Relaxed structures from a DFT study of these cases:
- pseudomorphic Ni on bare MgO(100)
- Ni (Fm-3m)

They can include metastable forms and reference structures, such as a clean host or a free molecule. Learned potentials proposed many of the starting structures, and made any amorphous part.

Whole layers (Mg3NiO3, net moment 1.2 μB), relaxed in r2SCAN+rVV10 with the first 2 atoms held:
7
Lattice="2.9664 0 0 0 2.9664 0 0 0 26.2" pbc="T T F"
O 0 0 2
Mg 1.483 1.483 2.04
Mg 0 0 4.118
O 1.483 1.483 4.124
O 0 0 6.232
Mg 1.483 1.483 6.222
Ni 2.965 1.483 8.826

Whole layers (Mg3NiO3, net moment 1.1 μB), relaxed in r2SCAN+rVV10 with the first 2 atoms held:
7
Lattice="2.9664 0 0 0 2.9664 0 0 0 26.2" pbc="T T F"
O 0 0 2
Mg 1.483 1.483 2.04
Mg 0 0 4.112
O 1.483 1.483 4.129
O 2.965 0 6.194
Mg 1.483 1.483 6.263
Ni 0.001 0 8.226

Whole layers (Mg3NiO3, net moment 0.9 μB), relaxed in PBEsol with the first 2 atoms held:
7
Lattice="2.9664 0 0 0 2.9664 0 0 0 26.2" pbc="T T F"
O 0 0 2
Mg 1.483 1.483 2.04
Mg 0 0 4.125
O 1.483 1.483 4.145
O 0 0 6.219
Mg 1.483 1.483 6.31
Ni 0 0 8.189

Whole layers (Mg3NiO3, net moment 0.9 μB), relaxed in rev-vdW-DF2 with the first 2 atoms held:
7
Lattice="2.9664 0 0 0 2.9664 0 0 0 26.2" pbc="T T F"
O 0 0 2
Mg 1.483 1.483 2.04
Mg 0 0 4.141
O 1.483 1.483 4.16
O 0 0 6.25
Mg 1.483 1.483 6.334
Ni 0 0 8.268

Whole layers (Mg3Ni2O3, net moment 1.6 μB), relaxed in r2SCAN+rVV10 with the first 2 atoms held:
8
Lattice="2.9664 0 0 0 2.9664 0 0 0 26.2" pbc="T T F"
O 0 0 2
Mg 1.483 1.483 2.04
Mg 0 0 4.112
O 1.483 1.483 4.128
O 0 0 6.189
Mg 1.483 1.483 6.263
Ni 0 0 8.222
Ni 1.483 1.483 9.22

Whole layers (Mg3Ni2O3, net moment 1.5 μB), relaxed in PBEsol with the first 2 atoms held:
8
Lattice="2.9664 0 0 0 2.9664 0 0 0 26.2" pbc="T T F"
O 0 0 2
Mg 1.483 1.483 2.04
Mg 0 0 4.124
O 1.483 1.483 4.143
O 0 0 6.216
Mg 1.483 1.483 6.299
Ni 0 0 8.253
Ni 1.483 1.483 9.252

Whole layers (Mg3Ni2O3, net moment 1.5 μB), relaxed in rev-vdW-DF2 with the first 2 atoms held:
8
Lattice="2.9664 0 0 0 2.9664 0 0 0 26.2" pbc="T T F"
O 0 0 2
Mg 1.483 1.483 2.04
Mg 0 0 4.141
O 1.483 1.483 4.158
O 0 0 6.248
Mg 1.483 1.483 6.326
Ni 0 0 8.327
Ni 1.483 1.483 9.367

Whole layers (Mg3Ni3O3, net moment 2.2 μB), relaxed in r2SCAN+rVV10 with the first 2 atoms held:
9
Lattice="2.9664 0 0 0 2.9664 0 0 0 26.2" pbc="T T F"
O 0 0 2
Mg 1.483 1.483 2.04
Mg 0 0 4.111
O 1.483 1.483 4.129
O 0 0 6.188
Mg 1.483 1.483 6.264
Ni 0 0 8.201
Ni 1.483 1.483 9.419
Ni 0 0 10.525

Whole layers (Mg3Ni3O3, net moment 1.9 μB), relaxed in PBEsol with the first 2 atoms held:
9
Lattice="2.9664 0 0 0 2.9664 0 0 0 26.2" pbc="T T F"
O 0 0 2
Mg 1.483 1.483 2.04
Mg 0 0 4.124
O 1.483 1.483 4.144
O 0 0 6.212
Mg 1.483 1.483 6.304
Ni 0 0 8.193
Ni 1.483 1.483 9.394
Ni 0 0 10.495

Whole layers (Mg3Ni3O3, net moment 1.9 μB), relaxed in rev-vdW-DF2 with the first 2 atoms held:
9
Lattice="2.9664 0 0 0 2.9664 0 0 0 26.2" pbc="T T F"
O 0 0 2
Mg 1.483 1.483 2.04
Mg 0 0 4.141
O 1.483 1.483 4.16
O 0 0 6.246
Mg 1.483 1.483 6.332
Ni 0 0 8.268
Ni 1.483 1.483 9.487
Ni 0 0 10.616
